Relaxed structures from a DFT study of an O vacancy holding one H in amorphous In-Ga-Zn oxide (In:Ga:Zn = 3:2:1)

They can include metastable forms and reference structures, such as a clean host or a free molecule. Learned potentials proposed many of the starting structures, and made any amorphous part.

A periodic cell (Ga24HIn36O101Zn12, charge -1), relaxed in HSE06:
174
Lattice="13.0773 0 0 0 13.0773 0 0 0 13.0773" pbc="T T T"
O 7.259 1.164 0.049
In 1.073 3.862 0.335
O 5.347 6.796 0.318
In 10.534 9.369 0.571
O 0.884 10.541 0.586
Ga 11.826 1.267 0.726
O 3.182 12.542 0.718
In 9.022 5.136 0.903
O 12.592 8.262 0.918
In 8.678 12.893 0.871
O 3.246 9.042 1.027
O 1.917 2.132 1.228
O 2.99 4.668 1.341
O 0.062 0.115 1.424
O 7.782 11.132 1.355
O 4.923 1.562 1.47
In 6.742 2.682 1.521
Zn 7.64 8.303 1.507
Ga 1.318 8.86 1.53
O 0.136 4.654 1.985
O 8.648 3.457 2.083
O 10.475 5.894 2.138
O 10.936 10.785 2.086
O 11.463 2.332 2.203
O 7.803 6.46 2.155
In 12.415 6.548 2.196
O 1.446 7.126 2.276
O 6.121 9.28 2.284
In 12.885 11.312 2.306
Zn 4.344 12.861 2.27
In 3.472 2.814 2.381
In 5.926 5.502 2.384
Ga 4.409 8.636 2.519
O 9.481 8.607 2.463
O 9.298 0.524 2.656
Ga 2.722 5.895 2.728
Ga 9.736 2.263 2.884
Zn 1.18 0.807 2.98
O 4.342 6.843 2.973
Ga 6.875 10.847 3.105
Ga 12.665 3.405 3.159
O 0.855 9.699 3.162
O 5.968 12.48 3.199
O 2.996 0.401 3.485
Ga 10.005 10.031 3.525
O 6.833 2.213 3.706
In 9.408 6.819 3.726
O 1.028 2.519 3.78
H 4.011 2.95 3.999
O 3.712 9.449 4.035
O 8.577 11.041 4.039
O 0.444 12.307 4.081
O 11.903 7.029 4.206
O 6.233 5.042 4.422
O 2.779 5.104 4.399
Zn 9.237 12.922 4.444
Ga 6.301 0.67 4.52
O 11.819 3.902 4.647
Zn 12.867 8.69 4.617
Zn 2.108 10.495 4.589
O 9.446 2.319 4.683
In 7.805 3.744 4.844
O 11.198 9.733 4.883
O 6.235 10.426 4.959
Zn 1.927 3.514 5.143
O 9.227 5.325 5.181
Ga 3.262 0.424 5.263
O 8.723 8.186 5.385
In 4.607 5.725 5.481
Ga 4.899 9.315 5.471
O 10.809 12.94 5.525
O 5.682 7.639 5.644
Ga 12.63 12.708 5.583
O 7.652 0.013 5.684
O 4.942 0.967 5.718
In 11.85 5.57 5.817
O 1.103 9.397 5.924
O 2.871 11.833 5.873
In 11.031 2.354 5.964
Zn 7.727 10.939 5.999
O 2.48 1.779 6.335
O 12.783 1.314 6.394
Ga 7.275 7.89 6.506
In 10.29 8.923 6.592
O 0.973 3.805 6.839
O 0.249 6.625 6.793
O 7.992 3.319 6.947
O 3.3 6.475 6.858
Zn 2.436 8.152 6.92
O 4.912 4.264 7.136
O 3.922 9.515 7.062
O 9.328 10.786 7.144
O 10.982 3.964 7.249
O 10.775 6.922 7.224
O 12.658 11.725 7.151
In 7.912 1.156 7.411
In 9.341 5.274 7.391
Zn 1.681 5.461 7.354
Ga 0.948 2.103 7.489
In 4.184 2.207 7.491
Ga 0.492 10.14 7.538
Ga 3.495 11.372 7.549
O 9.991 1.257 7.68
O 7.68 6.489 7.675
O 7.09 9.347 7.667
In 10.708 12.337 7.681
O 11.894 9.243 7.997
Zn 6.548 3.683 8.139
O 6.057 1.643 8.236
Ga 12.514 7.432 8.24
O 3.645 0.215 8.457
O 1.206 8.525 8.453
O 5.086 11.288 8.522
O 1.916 11.052 8.576
In 4.198 5.395 8.937
O 7.595 12.675 8.897
Ga 5.555 13.001 9.024
O 2.209 5.917 9.109
In 5.437 9.342 9.111
In 8.363 10.62 9.104
O 0.843 1.373 9.194
In 10.333 2.699 9.182
O 3.61 3.266 9.219
O 5.304 7.273 9.172
Ga 6.957 6.553 9.369
O 9.667 4.771 9.462
O 10.407 11.547 9.6
O 6.429 4.78 9.686
O 9.539 8.972 9.788
O 12.351 6.76 9.946
Zn 11.279 9.783 9.898
In 2.046 12.813 9.852
O 12.122 3.347 10.032
O 8.422 2.466 10.103
In 2.002 9.28 10.178
O 11.038 0.924 10.377
O 6.951 9.921 10.481
Ga 12.693 1.692 10.712
O 5.744 0.374 10.77
In 11.404 5.106 10.84
O 12.995 9.557 10.837
Ga 3.355 2.724 10.919
O 7.956 6.687 10.875
O 4.031 9.243 10.898
In 7.72 0.803 10.972
In 8.187 4.405 10.994
In 1.713 5.604 10.973
O 3.914 5.662 11.242
Ga 9.027 8.087 11.288
O 2.1 11.094 11.298
O 2.974 0.926 11.374
Ga 10.525 12.465 11.353
O 0.331 12.879 11.42
O 1.88 3.622 11.533
O 1.845 7.685 11.706
O 8.632 12.158 11.744
In 12.737 7.685 11.918
Ga 0.154 11.042 12.001
O 4.751 2.849 12.092
In 3.985 7.578 12.136
O 9.933 4.693 12.204
O -0.001 5.543 12.244
O 10.653 7.84 12.186
O 11.326 10.988 12.254
In 7.147 10.656 12.415
In 4.938 0.682 12.628
O 12.893 2.159 12.577
In 5.143 4.773 12.735
In 3.497 10.738 12.784
O 5.365 11.558 12.811
O 7.248 4.338 12.862
O 8.419 8.989 12.85
O 10.437 0.464 13.023
In 1.602 0.584 12.991

A periodic cell (Ga24HIn36O101Zn12, charge +1), relaxed in r2SCAN:
174
Lattice="13.0773 0 0 0 13.0773 0 0 0 13.0773" pbc="T T T"
O 7.294 1.17 0.013
In 1.08 3.917 0.241
O 5.339 6.855 0.329
In 10.544 9.371 0.553
O 0.923 10.492 0.563
Ga 11.832 1.296 0.664
In 8.811 12.764 0.779
In 9.005 5.126 0.912
O 12.601 8.216 0.919
O 3.024 4.752 1.083
O 3.217 8.966 1.061
O 2.848 12.468 1.188
O 1.887 2.216 1.32
O 7.672 11.162 1.318
O 0.009 0.161 1.448
O 4.934 1.591 1.5
Zn 7.611 8.338 1.461
Ga 1.304 8.789 1.556
In 6.94 1.951 2.005
O 11.354 2.441 2.038
O 0.265 4.608 2.025
O 10.894 10.912 2.031
O 10.489 5.822 2.133
O 7.813 6.486 2.083
O 8.42 3.522 2.168
In 12.43 6.481 2.196
O 6.107 9.274 2.326
In 12.904 11.331 2.295
In 3.557 2.936 2.354
In 5.957 5.498 2.392
O 1.443 7.063 2.361
O 9.495 8.657 2.417
Zn 4.288 12.934 2.352
O 8.815 0.785 2.534
Ga 2.738 5.809 2.633
Ga 4.394 8.593 2.559
Ga 9.721 2.399 2.84
Zn 1.299 0.804 2.941
Ga 12.644 3.34 3.097
O 4.294 6.787 3.061
O 0.804 9.663 3.129
Ga 6.845 10.892 3.102
O 5.974 12.598 3.201
Ga 10.005 10.102 3.486
O 3.187 1 3.585
In 9.481 6.886 3.706
O 2.965 4.342 3.857
O 0.649 2.233 4.012
O 6.566 2.243 4.032
O 3.715 9.523 4.023
O 8.592 11.16 3.971
O 0.71 12.244 4.079
O 11.833 7.075 4.165
O 6.331 5.125 4.428
Zn 9.259 13.032 4.361
O 11.718 3.967 4.503
Zn 2.054 10.545 4.532
O 9.39 2.359 4.624
Zn 12.841 8.701 4.584
Ga 6.246 0.569 4.734
O 11.08 0.266 4.803
O 11.225 9.835 4.821
In 7.855 3.802 4.873
O 6.257 10.54 4.966
Zn 1.797 3.354 5.102
O 9.28 5.398 5.172
Ga 3.23 0.47 5.33
O 8.787 8.303 5.335
In 4.77 5.823 5.527
Ga 4.911 9.407 5.457
Ga 12.677 12.753 5.468
O 7.737 0.007 5.701
O 5.736 7.739 5.65
In 11.142 2.31 5.778
In 11.846 5.578 5.761
O 2.885 11.849 5.835
O 4.921 0.807 5.949
O 1.075 9.436 5.862
O 2.948 6.478 6.024
Zn 7.819 10.978 5.999
O 2.475 1.817 6.394
Ga 7.362 7.96 6.465
O 12.741 1.198 6.622
In 10.358 9.035 6.577
O 0.268 6.599 6.729
Zn 2.409 8.145 6.74
O 0.903 3.8 6.784
O 8.078 3.347 6.964
O 12.559 11.667 6.986
O 3.909 9.506 7.051
O 9.45 10.932 7.143
O 10.994 3.906 7.16
O 4.898 4.342 7.152
Zn 1.764 5.443 7.186
O 10.819 6.974 7.202
In 7.982 1.171 7.42
In 9.407 5.333 7.357
O 10.066 1.209 7.522
Ga 0.942 2.121 7.548
In 4.207 2.197 7.548
Ga 0.503 10.151 7.492
Ga 3.51 11.396 7.524
O 7.726 6.527 7.606
O 7.166 9.413 7.621
Zn 6.579 3.715 8.039
O 11.94 9.242 8.013
In 10.913 12.448 7.995
Ga 12.576 7.415 8.187
O 6.122 1.673 8.267
O 1.26 8.504 8.355
O 5.183 11.322 8.355
O 3.669 0.217 8.536
O 1.9 11.084 8.542
O 2.408 5.931 8.895
O 7.697 12.696 8.904
In 10.42 2.748 8.985
O 5.343 7.246 9.006
In 5.423 9.345 9.012
Ga 5.6 12.997 8.995
In 4.349 5.285 9.132
In 8.394 10.603 9.067
O 0.963 1.411 9.267
O 3.674 3.219 9.271
Ga 7.009 6.609 9.299
O 9.77 4.841 9.416
O 6.505 4.793 9.608
O 9.509 8.878 9.713
O 10.428 11.393 9.697
O 12.554 6.664 9.901
Zn 11.277 9.62 9.898
In 2.111 12.788 9.926
O 8.563 2.464 10.041
O 12.118 3.312 10.034
O 11.16 0.745 10.136
In 2.041 9.278 10.098
O 6.918 9.959 10.445
Ga 12.727 1.655 10.666
In 1.655 5.653 10.744
O 4.061 9.183 10.703
O 5.853 0.276 10.761
O 13.014 9.545 10.797
In 7.844 0.759 10.86
In 8.25 4.442 10.854
In 11.426 5.095 10.858
O 7.932 6.679 10.869
Ga 3.331 2.696 10.959
O 3.897 5.675 11.235
Ga 8.991 8.106 11.281
O 2.152 11.062 11.321
Ga 10.59 12.395 11.329
O 1.852 3.666 11.413
O 0.373 12.867 11.442
O 3.042 0.892 11.518
O 1.857 7.663 11.623
O 8.664 12.105 11.743
In 12.775 7.687 11.914
Ga 0.193 11.015 11.978
O 4.758 2.878 12.099
In 4.002 7.637 12.085
O 10.664 7.854 12.121
O 9.888 4.674 12.2
O 0.001 5.536 12.234
O 11.385 10.99 12.319
In 6.989 10.695 12.38
O 12.935 2.157 12.529
In 5.087 0.775 12.592
O 7.178 4.277 12.714
H 7.156 3.306 12.826
O 8.39 9.041 12.817
O 10.457 0.52 12.898
In 4.919 4.8 12.887
O 5.185 11.654 12.928
In 1.593 0.631 13.065
In 3.285 10.827 13.06

A periodic cell (Ga24HIn36O101Zn12, charge +1), relaxed in HSE06:
174
Lattice="13.0773 0 0 0 13.0773 0 0 0 13.0773" pbc="T T T"
O 7.265 1.218 0.012
In 1.072 3.912 0.234
O 5.321 6.88 0.274
In 10.545 9.381 0.553
O 0.913 10.492 0.56
Ga 11.834 1.287 0.676
In 8.739 12.836 0.759
In 9.022 5.145 0.909
O 12.635 8.19 0.91
O 3.013 4.744 1.08
O 3.211 8.998 1.069
O 2.856 12.473 1.166
O 1.878 2.215 1.298
O 7.663 11.203 1.3
O 0.017 0.152 1.445
O 4.924 1.597 1.511
Zn 7.608 8.318 1.462
Ga 1.316 8.778 1.558
In 6.912 2.048 1.981
O 0.208 4.601 1.982
O 10.945 10.848 2.045
O 11.349 2.416 2.06
O 8.443 3.532 2.126
O 10.491 5.847 2.135
O 7.807 6.466 2.087
In 12.437 6.486 2.202
In 3.526 2.933 2.333
O 6.11 9.286 2.3
In 12.93 11.323 2.284
In 5.967 5.454 2.43
O 1.454 7.05 2.372
O 9.488 8.644 2.423
Zn 4.278 12.946 2.357
O 8.774 0.809 2.532
Ga 4.403 8.593 2.538
Ga 2.764 5.811 2.625
Ga 9.704 2.399 2.83
Zn 1.287 0.802 2.942
O 4.319 6.788 3.023
Ga 12.626 3.352 3.095
O 0.822 9.663 3.125
Ga 6.845 10.89 3.089
O 5.941 12.565 3.23
Ga 10.011 10.08 3.485
O 3.171 0.996 3.588
In 9.482 6.876 3.709
O 2.957 4.328 3.828
O 8.602 11.153 3.944
O 6.597 2.249 4.017
O 0.654 2.253 3.98
O 3.735 9.502 4.019
O 0.685 12.245 4.075
O 11.851 7.064 4.168
Zn 9.246 13.032 4.326
O 11.753 3.973 4.536
O 6.32 5.103 4.463
Zn 2.075 10.526 4.541
O 9.405 2.395 4.613
Zn 12.845 8.71 4.571
Ga 6.25 0.583 4.712
O 11.211 9.806 4.831
O 11.045 0.259 4.857
In 7.855 3.8 4.906
O 6.287 10.486 4.955
Zn 1.796 3.342 5.097
O 9.267 5.4 5.178
Ga 3.244 0.474 5.332
O 8.789 8.289 5.351
Ga 4.923 9.385 5.452
Ga 12.667 12.764 5.462
In 4.796 5.816 5.589
O 7.734 0.009 5.684
O 5.745 7.722 5.681
In 11.13 2.315 5.787
In 11.858 5.587 5.767
O 2.904 11.852 5.83
O 4.931 0.841 5.928
O 1.074 9.435 5.868
O 2.97 6.467 6.046
Zn 7.831 10.976 5.967
O 2.487 1.806 6.409
Ga 7.371 7.956 6.483
O 12.752 1.217 6.585
In 10.361 9.011 6.576
Zn 2.409 8.142 6.746
O 0.936 3.788 6.794
O 0.266 6.586 6.756
O 8.069 3.32 6.97
O 3.911 9.503 7.035
O 12.55 11.675 6.978
O 9.433 10.899 7.137
O 10.977 3.889 7.169
O 4.91 4.335 7.185
Zn 1.769 5.441 7.208
O 10.825 6.966 7.194
In 7.975 1.153 7.404
In 9.422 5.33 7.362
Ga 0.943 2.11 7.545
Ga 0.496 10.157 7.488
Ga 3.5 11.378 7.521
O 10.056 1.187 7.551
In 4.205 2.187 7.565
O 7.749 6.522 7.616
O 7.164 9.39 7.656
In 10.86 12.396 7.927
O 11.933 9.247 8.011
Zn 6.586 3.68 8.078
Ga 12.578 7.426 8.197
O 6.122 1.651 8.253
O 1.253 8.513 8.361
O 5.158 11.31 8.372
O 3.667 0.211 8.541
O 1.889 11.092 8.535
O 2.422 5.903 8.918
O 7.68 12.687 8.89
In 10.412 2.73 9.002
O 5.356 7.239 9.031
In 5.43 9.34 9.02
Ga 5.585 12.985 8.999
In 4.365 5.271 9.149
In 8.381 10.6 9.075
O 0.946 1.396 9.262
O 3.715 3.204 9.295
Ga 7.022 6.604 9.3
O 9.777 4.828 9.412
O 6.526 4.796 9.618
O 9.509 8.916 9.742
O 10.414 11.434 9.678
O 12.516 6.688 9.905
Zn 11.276 9.663 9.908
In 2.111 12.792 9.929
O 12.112 3.31 10.025
O 8.56 2.479 10.056
In 2.024 9.285 10.1
O 11.135 0.784 10.209
O 6.907 9.987 10.455
Ga 12.721 1.658 10.674
O 4.043 9.167 10.659
O 5.842 0.321 10.751
In 7.825 0.771 10.822
In 11.438 5.089 10.837
In 1.678 5.643 10.761
O 13.018 9.547 10.81
In 8.27 4.463 10.858
O 7.96 6.695 10.854
Ga 3.341 2.704 10.98
O 3.902 5.647 11.238
Ga 9.003 8.118 11.294
O 2.163 11.059 11.317
Ga 10.572 12.417 11.338
O 1.851 3.659 11.418
O 0.392 12.863 11.448
O 3.041 0.898 11.52
O 1.865 7.656 11.602
O 8.643 12.153 11.735
In 12.78 7.682 11.907
In 4.017 7.622 12.012
Ga 0.187 11.02 11.982
O 4.742 2.889 12.142
O 10.676 7.893 12.136
O 9.9 4.733 12.193
O 0.015 5.533 12.198
O 11.373 10.992 12.291
In 6.994 10.705 12.385
O 12.923 2.15 12.535
In 5.085 0.784 12.594
O 7.191 4.287 12.692
H 7.159 3.321 12.791
O 8.389 9.05 12.824
In 4.928 4.816 12.916
O 5.181 11.66 12.89
O 10.451 0.494 12.95
In 1.594 0.629 13.06
In 3.286 10.836 13.055

A periodic cell (Ga24HIn36O101Zn12, charge +1), relaxed in r2SCAN:
174
Lattice="13.0773 0 0 0 13.0773 0 0 0 13.0773" pbc="T T T"
O 7.254 1.151 0.027
In 1.042 3.914 0.269
O 5.302 6.77 0.382
In 10.538 9.387 0.564
O 0.922 10.49 0.564
Ga 11.806 1.269 0.684
In 8.689 12.819 0.827
O 12.609 8.221 0.946
In 8.994 5.185 0.955
O 3.071 4.718 1.107
O 3.219 8.948 1.059
O 2.885 12.492 1.133
O 1.836 2.206 1.319
O 7.666 11.123 1.357
O 0.007 0.138 1.462
O 4.919 1.645 1.47
In 6.81 2.664 1.504
Zn 7.668 8.404 1.545
Ga 1.301 8.786 1.565
O 11.395 2.436 2.062
O 0.293 4.625 2.09
O 10.493 5.892 2.15
O 10.935 10.868 2.065
O 7.802 6.536 2.212
In 12.442 6.496 2.234
O 8.582 3.582 2.299
In 5.911 5.65 2.254
O 6.079 9.252 2.343
In 12.926 11.312 2.303
Zn 4.32 12.957 2.317
In 3.491 2.897 2.351
O 1.466 7.06 2.372
O 9.509 8.662 2.453
O 9.092 0.607 2.611
Ga 2.733 5.777 2.648
Ga 4.366 8.598 2.586
Ga 9.743 2.276 2.832
Zn 1.265 0.811 2.947
Ga 12.613 3.367 3.147
O 4.286 6.783 3.098
Ga 6.818 10.87 3.129
O 0.831 9.66 3.155
O 5.904 12.523 3.256
Ga 10.016 10.105 3.517
O 3.159 0.981 3.557
O 6.66 2.343 3.78
In 9.506 6.9 3.756
O 2.999 4.321 3.886
O 0.642 2.247 4.018
O 8.566 11.104 4.008
O 3.691 9.474 4.064
O 0.671 12.257 4.103
H 5.748 3.91 4.233
O 11.848 7.052 4.226
O 6.103 4.807 4.433
Zn 9.285 12.971 4.415
Ga 6.309 0.708 4.56
O 11.694 3.958 4.578
Zn 12.844 8.7 4.62
Zn 2.068 10.545 4.573
O 9.509 2.22 4.655
In 8.026 3.722 4.794
O 11.207 9.789 4.871
O 6.248 10.434 4.987
Zn 1.795 3.339 5.12
O 9.188 5.399 5.201
Ga 3.304 0.498 5.315
O 8.752 8.244 5.385
O 10.931 12.996 5.398
Ga 4.899 9.329 5.484
In 4.687 5.823 5.617
O 5.749 7.641 5.648
Ga 12.75 12.727 5.562
O 7.685 0.045 5.66
O 4.985 1.033 5.803
In 11.861 5.555 5.843
O 2.964 11.869 5.821
In 11.135 2.315 5.929
O 1.069 9.45 5.895
O 2.855 6.477 6.02
Zn 7.767 10.974 5.979
O 2.49 1.818 6.396
Ga 7.344 7.918 6.539
O 12.801 1.244 6.585
In 10.326 8.961 6.604
O 0.905 3.809 6.8
O 0.242 6.627 6.8
Zn 2.36 8.14 6.775
O 8.026 3.333 6.918
O 3.892 9.458 7.057
O 9.348 10.833 7.125
O 12.681 11.699 7.111
O 10.986 3.938 7.241
O 4.909 4.375 7.201
Zn 1.721 5.451 7.253
O 10.778 6.932 7.26
In 7.933 1.171 7.406
In 9.371 5.281 7.43
In 4.222 2.212 7.544
Ga 0.5 10.133 7.548
Ga 3.517 11.358 7.522
O 10.015 1.255 7.638
Ga 0.973 2.137 7.58
O 7.689 6.467 7.666
O 7.124 9.341 7.702
In 10.766 12.362 7.66
O 11.903 9.243 8.033
Zn 6.609 3.715 8.112
O 6.1 1.683 8.305
Ga 12.529 7.428 8.252
O 1.233 8.505 8.405
O 5.149 11.274 8.409
O 3.676 0.217 8.5
O 1.946 11.052 8.567
O 2.39 5.964 8.936
O 7.629 12.679 8.88
Ga 5.58 12.972 9.005
O 5.335 7.219 9.051
In 5.417 9.313 9.098
In 8.369 10.62 9.107
In 10.361 2.708 9.156
O 3.588 3.227 9.245
In 4.323 5.282 9.168
O 0.951 1.421 9.29
Ga 6.999 6.565 9.375
O 9.665 4.79 9.512
O 10.421 11.544 9.591
O 6.461 4.763 9.705
O 9.534 8.957 9.794
O 12.523 6.653 9.946
Zn 11.273 9.781 9.919
In 2.09 12.779 9.905
O 12.146 3.374 10.035
O 8.442 2.472 10.094
In 2.046 9.266 10.14
O 11.072 0.92 10.344
O 6.917 9.935 10.491
Ga 12.718 1.709 10.703
O 5.806 0.207 10.78
In 1.597 5.634 10.762
O 4.056 9.158 10.813
O 13.013 9.543 10.806
In 7.778 0.753 10.898
Ga 3.291 2.668 10.933
In 11.361 5.103 10.897
O 7.931 6.678 10.928
In 8.149 4.369 11.061
O 3.867 5.681 11.257
Ga 8.996 8.107 11.313
O 2.142 11.067 11.322
Ga 10.547 12.45 11.325
O 1.844 3.659 11.447
O 0.351 12.862 11.44
O 3.011 0.877 11.5
O 1.822 7.646 11.659
O 8.631 12.105 11.747
In 12.744 7.691 11.934
O 4.766 2.833 12.016
Ga 0.173 11.022 11.978
In 3.929 7.602 12.186
O 10.647 7.811 12.182
O 11.343 10.968 12.243
O 9.886 4.628 12.273
O 13.054 5.527 12.272
In 6.999 10.68 12.415
In 5.04 0.73 12.604
O 12.919 2.154 12.565
In 4.976 4.739 12.774
O 8.403 9.036 12.858
O 10.423 0.462 12.979
O 7.165 4.309 12.987
In 3.293 10.817 13.037
O 5.196 11.626 12.964
In 1.566 0.621 13.057

A periodic cell (Ga24HIn36O101Zn12, charge +1), relaxed in HSE06:
174
Lattice="13.0773 0 0 0 13.0773 0 0 0 13.0773" pbc="T T T"
O 7.23 1.184 0.039
In 1.032 3.907 0.256
O 5.284 6.774 0.371
In 10.536 9.396 0.562
O 0.913 10.49 0.564
Ga 11.808 1.263 0.686
In 8.659 12.871 0.826
O 12.633 8.195 0.936
In 9.003 5.176 0.952
O 3.059 4.717 1.1
O 3.216 8.966 1.052
O 2.9 12.498 1.111
O 1.824 2.206 1.296
O 7.658 11.169 1.345
O 0.012 0.13 1.457
O 4.906 1.655 1.484
In 6.773 2.718 1.496
Zn 7.666 8.387 1.544
Ga 1.304 8.777 1.567
O 0.238 4.624 2.04
O 11.392 2.422 2.068
O 10.967 10.817 2.072
O 8.587 3.553 2.239
O 10.484 5.906 2.15
O 7.795 6.52 2.204
In 12.437 6.499 2.237
In 3.461 2.9 2.328
In 5.91 5.636 2.259
O 6.083 9.27 2.321
In 12.937 11.309 2.296
Zn 4.309 12.977 2.333
O 1.469 7.051 2.38
O 9.499 8.649 2.458
O 9.13 0.59 2.615
Ga 2.751 5.781 2.636
Ga 4.377 8.603 2.565
Ga 9.734 2.271 2.825
Zn 1.244 0.81 2.958
Ga 12.599 3.38 3.135
O 4.299 6.793 3.062
O 0.842 9.664 3.149
Ga 6.821 10.88 3.119
O 5.895 12.522 3.272
Ga 10.016 10.085 3.515
O 3.138 0.976 3.563
O 6.689 2.348 3.786
In 9.492 6.885 3.753
O 2.982 4.309 3.851
O 0.649 2.276 3.988
O 3.71 9.47 4.049
O 8.573 11.096 3.994
O 0.633 12.258 4.102
H 5.726 3.921 4.249
O 11.858 7.046 4.222
Zn 9.288 12.964 4.413
O 6.085 4.806 4.459
Ga 6.31 0.718 4.558
O 9.527 2.248 4.646
O 11.725 3.973 4.593
Zn 12.844 8.71 4.606
Zn 2.084 10.526 4.583
In 8.011 3.707 4.822
O 11.197 9.772 4.873
O 6.265 10.415 4.976
Zn 1.796 3.332 5.116
O 9.152 5.391 5.189
Ga 3.309 0.498 5.319
O 8.761 8.234 5.397
O 10.907 12.98 5.432
Ga 4.908 9.325 5.473
Ga 12.724 12.72 5.566
O 7.685 0.05 5.656
In 4.727 5.829 5.689
O 5.761 7.642 5.664
O 4.983 1.051 5.792
In 11.878 5.569 5.843
O 2.973 11.87 5.822
In 11.129 2.335 5.934
O 1.063 9.45 5.901
Zn 7.782 10.976 5.957
O 2.889 6.465 6.05
O 2.5 1.805 6.411
O 12.796 1.258 6.548
Ga 7.355 7.924 6.552
In 10.332 8.958 6.602
O 0.936 3.795 6.809
O 0.248 6.615 6.821
Zn 2.36 8.138 6.778
O 8.024 3.312 6.926
O 3.889 9.461 7.028
O 9.344 10.818 7.129
O 12.666 11.704 7.12
O 10.983 3.949 7.228
O 4.918 4.37 7.233
O 10.785 6.932 7.238
Zn 1.73 5.444 7.27
In 7.93 1.153 7.404
In 9.383 5.285 7.419
Ga 3.509 11.336 7.523
Ga 0.969 2.119 7.568
In 4.218 2.195 7.565
Ga 0.497 10.138 7.55
O 10.006 1.25 7.652
O 7.71 6.467 7.664
O 7.122 9.331 7.728
In 10.749 12.352 7.659
O 11.902 9.241 8.032
Zn 6.612 3.686 8.137
O 6.101 1.664 8.289
Ga 12.531 7.435 8.255
O 1.233 8.514 8.414
O 5.116 11.254 8.448
O 3.681 0.211 8.511
O 1.938 11.06 8.566
O 7.609 12.671 8.879
O 2.402 5.932 8.958
O 5.351 7.214 9.05
Ga 5.574 12.955 9.016
In 5.432 9.306 9.128
In 8.364 10.619 9.107
In 10.345 2.692 9.165
In 4.338 5.276 9.186
O 0.94 1.401 9.277
O 3.634 3.217 9.27
Ga 7.012 6.561 9.365
O 9.671 4.773 9.495
O 10.401 11.555 9.586
O 6.481 4.766 9.709
O 9.528 8.978 9.808
O 12.487 6.671 9.944
Zn 11.269 9.797 9.924
In 2.098 12.777 9.909
O 12.126 3.35 10.027
O 8.45 2.478 10.129
In 2.036 9.264 10.149
O 11.069 0.912 10.359
O 6.918 9.964 10.504
Ga 12.714 1.693 10.697
O 5.792 0.261 10.777
In 1.624 5.631 10.781
O 4.043 9.124 10.793
O 13.014 9.54 10.819
In 7.755 0.772 10.899
In 11.375 5.089 10.866
O 7.951 6.696 10.907
Ga 3.299 2.669 10.952
In 8.171 4.393 11.058
O 3.88 5.677 11.261
Ga 9 8.122 11.32
O 2.155 11.055 11.32
Ga 10.529 12.455 11.334
O 0.373 12.852 11.443
O 3.008 0.879 11.502
O 1.85 3.66 11.45
O 1.823 7.637 11.654
O 8.614 12.146 11.751
In 12.741 7.68 11.928
Ga 0.17 11.021 11.982
O 4.749 2.838 12.06
O 13.064 5.52 12.23
In 3.927 7.595 12.174
O 10.656 7.86 12.188
O 11.338 10.976 12.232
O 9.899 4.692 12.255
In 7.011 10.699 12.423
In 5.037 0.735 12.616
O 12.913 2.141 12.556
In 4.991 4.748 12.775
O 8.4 9.049 12.864
O 5.193 11.628 12.923
O 10.419 0.454 12.997
O 7.178 4.337 12.953
In 3.296 10.826 13.033
In 1.567 0.617 13.055
